Relaxed surfaces of GdScO3 (Pnma)

Miller indices refer to the conventional cell with roughly a = 5.7 Å, b = 7.9 Å, c = 5.5 Å. A slab's termination, or an adsorbate's site, needn't be the most stable one. Unless it was free, the lattice is the bulk crystal's, which may come from another functional.

A (131) slab (20 Gd, 60 O and 20 Sc atoms), relaxed in r2SCAN with the first 41 atoms held:
100
Lattice="7.9421 0 0 3.3959 14.3071 0 0 0 27.4681" pbc="T T F"
O 8.195 6.082 11.557
O 5.753 10.565 11.561
O 6.136 1.199 11.819
O 8.481 3.05 11.802
Gd 5.347 12.808 11.842
Gd 9.455 12.927 11.762
O 3.3 5.276 12.094
O 4.318 7.992 12.06
Sc 4.163 1.112 12.487
Sc 8.134 1.112 12.487
O 7.403 8.539 12.914
O 8.421 11.254 12.879
Gd 6.374 3.722 13.131
O 2.189 1.024 13.154
Gd 2.266 3.603 13.211
O 3.24 13.48 13.171
O 5.968 5.966 13.412
O 3.527 10.449 13.417
Sc 3.971 6.616 13.588
Sc 7.942 6.616 13.588
O 4.415 2.783 13.759
O 1.974 7.266 13.763
Gd 9.51 9.509 14.044
Gd 5.676 9.628 13.964
O 5.753 12.207 14.021
O 8.098 14.059 14.004
O 7.463 1.977 14.297
O 8.481 4.693 14.262
Sc 3.779 12.12 14.689
Sc 7.75 12.12 14.689
O 3.624 5.24 15.116
O 4.642 7.956 15.081
Gd 2.595 0.424 15.334
Gd 6.429 0.304 15.413
O 7.403 10.181 15.374
O 9.748 12.033 15.357
O 2.189 2.667 15.614
O 7.69 7.15 15.619
Sc 4.163 3.317 15.79
Sc 8.134 3.317 15.79
O 4.032 13.791 15.961
O 3.082 11.806 7.8
O 3.802 0.946 8.637
Gd 10.019 10.401 8.932
O 7.749 2.609 9.083
Gd 5.826 10.342 9.104
Sc 3.552 13.136 9.144
O 5.593 12.575 9.195
Sc 7.479 13.372 9.25
O 3.95 9.381 9.455
O 9.547 13.834 9.473
Gd 2.005 1.929 9.602
O 2.038 4.298 9.629
Gd 5.807 1.749 9.698
O 8.043 11.268 9.664
O 4.145 6.383 9.803
O 7.004 8.625 9.883
Sc 8.059 4.245 10.287
Sc 3.94 4.512 10.361
O 0.876 0.245 10.634
O 3.157 11.779 10.621
O 6.008 4.341 10.697
O 3.733 2.495 10.945
Gd 6.005 6.938 10.986
Gd 2.303 7.007 10.986
O 9.736 9.231 11.174
O 7.306 13.735 11.213
Sc 7.782 9.858 11.398
Sc 3.744 9.869 11.482
O 6.151 3.993 15.845
O 4.353 10.699 16.047
Gd 1.827 6.382 16.276
O 9.943 9.026 16.299
O 4.651 1.382 16.387
Gd 5.82 6.163 16.375
O 7.061 12.985 16.474
Sc 4.042 8.786 16.759
O 7.758 1.849 17.236
O 8.786 4.611 17.245
Sc 7.923 8.828 17.176
O 3.777 6.877 17.499
O 5.887 8.95 17.543
Gd 6.009 11.283 17.524
Gd 10.016 11.511 17.505
O 9.692 13.712 17.697
O 3.934 3.923 17.758
Sc 3.846 14.151 17.928
Sc 4.375 0.264 18.06
O 2.299 0.652 18.096
O 8.614 7.214 18.155
O 8.14 10.617 18.159
Gd 6.186 3.006 18.424
O 4.099 12.21 18.426
Gd 1.937 2.924 18.512
O 6.101 5.421 18.634
Sc 4.005 5.531 18.911
Sc 8.262 5.464 19.076
O 4.856 1.591 19.319
O 8.001 3.463 19.579
O 2.277 5.05 19.647

A (112) slab (20 Gd, 60 O and 20 Sc atoms), relaxed in r2SCAN with the first 35 atoms held:
100
Lattice="9.8062 0 0 -3.0633 10.8071 0 0 0 26.6952" pbc="T T F"
Sc 4.903 4.166 11.273
Sc 3.371 9.57 11.273
O 6.342 2.622 11.405
O 1.593 10.711 11.378
O 1.78 0.339 11.572
O 6.341 5.669 11.615
Gd 0.282 8.76 11.634
Gd 1.403 2.868 11.921
O 0.616 6.498 11.853
O 7.504 0.143 12.412
Sc 8.12 2.159 12.453
O -1.069 4.174 12.495
Sc 6.589 7.562 12.453
Gd 5.031 1.45 12.986
O 2.755 8.626 13.054
O 4.655 3.978 13.335
Gd 3.089 6.364 13.273
O 6.837 9.456 13.292
O 0.092 1.696 13.502
O 1.778 4.413 13.529
Sc 1.532 0.151 13.634
Sc 0 5.555 13.634
O -1.778 6.696 13.739
O -0.092 9.414 13.766
O 5.151 7.131 13.933
O 2.969 1.654 13.977
Gd 6.717 4.745 13.995
O 7.051 2.484 14.214
Gd 4.775 9.66 14.283
Sc 3.217 3.547 14.815
O 1.069 6.936 14.774
Sc 1.686 8.951 14.815
O 5.365 0.159 14.856
Gd -1.403 8.242 15.347
O -0.616 4.611 15.415
O 3.982 8.771 7.558
O 8.284 1.497 7.816
Sc 6.75 4.916 7.966
Sc 5.203 10.293 7.951
O 2.833 5.838 8.357
Gd 2.048 9.6 8.393
O 6.671 6.717 8.505
O 4.664 0.984 8.553
O 1.746 1.852 8.681
Gd 3.006 3.699 8.82
Sc -0.117 2.562 8.935
O 5.287 4.058 8.892
O 6.771 9.701 8.883
O 8.061 3.997 8.972
Sc -1.6 8.222 9.018
O -0.23 6.738 9.102
Gd 6.53 1.938 9.321
Gd 4.476 7.131 9.301
O -0.08 9.581 9.268
O 3.946 10.548 9.513
Sc 3.077 0.732 9.923
O 0.977 4.156 9.943
Sc 1.552 6.2 9.92
O 2.357 8.182 10.065
O 9.197 1.796 10.666
Gd -1.354 5.502 10.736
O 3.471 2.666 10.813
O 3.477 5.614 10.942
O -1.824 8.047 10.971
O 5.105 8.417 11.112
Gd 6.452 10.343 11.066
O 3.469 5.457 15.599
Gd -0.288 2.394 15.725
O -1.761 10.661 15.685
O 3.464 8.477 15.776
O 8.228 0.365 15.906
Sc 4.914 6.926 15.931
Sc 6.422 1.524 15.995
O 4.716 2.735 16.063
O 6.353 5.447 16.074
O 1.871 2.805 16.229
Gd 3.351 0.82 16.442
O 6.365 8.437 16.353
O 0.542 9.285 16.535
O 7.485 2.878 17.182
Gd 1.635 5.811 17.152
Sc 8.224 4.888 17.307
O -1.033 6.977 17.34
Sc 6.778 10.337 17.322
Gd 4.994 4.39 17.673
O 5.99 0.503 17.771
O 4.557 6.939 17.921
Gd 3.336 9.026 17.906
O -0.018 1.473 17.963
O 0.189 4.35 18.041
Sc -0.065 8.496 18.223
Sc 1.69 2.83 18.267
O 2.93 4.435 18.345
O 2.906 1.323 18.418
Gd 6.616 7.447 18.516
O 1.685 7.656 18.567
O -1.848 9.259 18.631
O 5.205 9.945 18.717
Gd 7.766 1.314 18.759
O 6.809 5.265 18.785

A (120) slab (16 Gd, 48 O and 16 Sc atoms), relaxed in r2SCAN:
80
Lattice="5.4787 0 0 0 13.9766 0 0 0 27.9747" pbc="T T F"
O 3.757 12.549 7.787
O 1.476 5.859 8.054
O 4.628 3.423 8.214
Gd 2.883 10.621 8.17
O 4.119 8.684 8.264
Sc 2.851 0.19 8.458
O 0.764 10.841 8.532
Gd 2.609 3.915 8.561
Sc 2.822 7.185 8.558
O 1.745 1.849 8.782
O 4.36 0.69 9.549
Sc 5.431 2.455 9.692
O 1.586 8.171 9.713
Gd 5.337 12.578 9.735
O 3.539 5.781 9.77
Sc 5.423 9.435 9.778
Gd 0.248 6.139 10.024
O 2.039 13.21 10.038
O 3.811 10.748 10.154
O 1.121 4.16 10.491
O 3.821 3.132 10.989
O 4.727 8.055 11.279
O 1.046 10.579 11.325
Gd 2.82 1.112 11.42
Sc 2.787 4.824 11.588
Sc 2.704 11.842 11.597
O 0.663 1.565 11.691
Gd 2.585 8.635 11.804
O 4.445 12.942 11.824
O 1.644 6.555 12.084
O 4.406 5.456 12.657
Gd 5.4 3.38 12.918
O 3.361 10.447 13.03
O 1.712 13.018 12.951
Sc 0.017 0.208 13.146
Sc 5.41 7.195 13.105
O 2.085 3.939 13.325
Gd 0.047 10.99 13.344
O 3.823 1.426 13.419
O 0.994 8.92 13.781
O 3.733 7.855 14.193
O 1.083 1.372 14.555
Gd 2.787 5.784 14.631
O 4.824 12.836 14.65
Sc 2.757 2.589 14.829
O 0.622 6.327 14.945
Sc 2.671 9.579 14.87
O 4.451 3.757 15.024
Gd 2.66 13.394 15.057
O 1.667 11.319 15.317
O 4.383 10.22 15.891
O 1.706 3.833 16.15
Gd 5.325 8.139 16.171
O 3.402 1.233 16.284
Sc 5.443 4.932 16.377
Sc 0.047 11.95 16.387
Gd 0.08 1.686 16.554
O 3.785 6.196 16.65
O 1.988 8.72 16.696
O 1.082 13.643 16.985
O 3.86 12.615 17.484
O 1.071 6.026 17.821
O 4.779 3.564 17.937
Gd 2.987 10.635 17.951
Gd 2.597 4.196 18.239
Sc 2.683 7.34 18.197
O 0.8 10.993 18.204
Sc 2.692 0.343 18.283
O 4.325 8.603 18.261
O 1.62 2.107 18.426
O 4.485 0.949 19.192
O 3.503 5.933 19.442
Sc 0.083 9.589 19.417
Gd 5.349 12.859 19.414
Sc 0.112 2.608 19.517
O 1.379 8.09 19.711
Gd 0.144 6.153 19.805
O 1.889 13.352 19.761
O 4.215 10.916 19.921
O 1.018 4.226 20.188

A (102) slab (20 Gd, 60 O and 20 Sc atoms), relaxed in r2SCAN:
100
Lattice="7.9436 0 0 0 12.7381 0 0 0 27.8672" pbc="T T F"
Sc 3.828 2.367 7.884
Gd 6.033 9.382 8.033
O 5.66 1.997 8.054
O 4.683 11.025 8.459
O 7.576 10.989 8.479
O 3.59 4.019 8.755
O 5.963 5.599 8.898
Gd 6.206 12.681 8.947
O 0.297 4.089 9.03
O 4.568 8.148 9.13
Sc 0.047 6.093 9.19
Sc 3.99 6.118 9.154
O 7.399 8.124 9.198
O 3.182 1.277 9.315
Gd 1.795 12.177 9.436
O 0.255 1.059 9.507
O 2.019 6.461 9.491
O 2.016 9.977 9.556
Gd 6.203 3.535 9.75
Sc 0.165 9.757 10.23
Sc 3.891 9.888 10.151
Gd 1.848 3.255 10.283
O 6.006 9.946 10.788
O 5.917 0.436 11.058
O 4.264 6.063 11.106
O 7.659 6.075 11.161
Gd 5.95 7.594 11.186
O 3.42 11.708 11.174
O 0.476 11.626 11.296
Sc 3.934 0.995 11.487
Sc 7.935 0.968 11.542
O 4.539 2.99 11.553
O 7.466 2.998 11.639
Gd 2.032 6.978 11.692
O 1.96 1.506 11.91
O 3.505 8.821 11.907
O 1.983 4.639 12.041
O 0.593 8.8 11.975
Sc 4.005 4.685 12.648
Gd 6.011 11.366 12.587
Sc 7.928 4.73 12.727
Gd 2.031 10.698 12.774
O 4.392 0.723 13.447
O 5.955 4.743 13.432
O 5.995 7.968 13.429
O 7.444 0.68 13.514
Gd 5.948 2.403 13.68
O 3.49 6.445 13.765
O 0.483 6.417 13.867
Sc 4.005 8.489 13.912
Sc 0.034 8.488 13.957
O 4.455 10.56 14.002
O 7.462 10.531 14.103
Gd 1.976 1.835 14.188
O 0.421 3.515 14.422
O 3.473 3.558 14.355
O 2.023 9.008 14.44
O 1.983 12.233 14.437
Gd 6.003 6.279 15.095
Sc 3.956 12.246 15.142
Sc 0.033 12.291 15.221
Gd 2.039 5.611 15.282
O 5.955 12.337 15.828
O 4.564 8.177 15.894
O 5.932 2.732 15.959
O 7.477 8.156 15.962
O 3.494 1.24 16.23
Gd 6.004 9.998 16.176
O 0.567 1.248 16.315
Sc 3.964 3.27 16.327
Sc 7.906 3.243 16.381
O 4.447 5.35 16.573
O 7.392 5.268 16.695
Gd 1.978 9.383 16.682
O 3.687 10.901 16.708
O 1.945 3.802 16.811
O 0.292 10.914 16.762
O 2.034 7.031 17.081
Gd 5.82 0.982 17.586
Sc 4.137 7.219 17.639
Sc 7.863 7.089 17.718
Gd 2.232 0.703 18.119
O 5.988 7 18.312
O 4.227 3.18 18.362
Gd 5.767 4.799 18.433
O 5.991 10.514 18.378
O 7.154 2.961 18.553
O 0.596 8.828 18.738
O 3.427 8.852 18.671
Sc 0.017 10.858 18.715
Sc 4.019 10.883 18.679
O 4.268 0.149 18.839
Gd 2.234 4.295 18.921
O 1.991 11.376 18.971
O 7.561 0.218 19.115
O 0.711 5.952 19.41
O 3.605 5.988 19.39
O 1.689 2.241 19.815
Gd 2.061 7.595 19.836
Sc 7.8 1.871 19.984
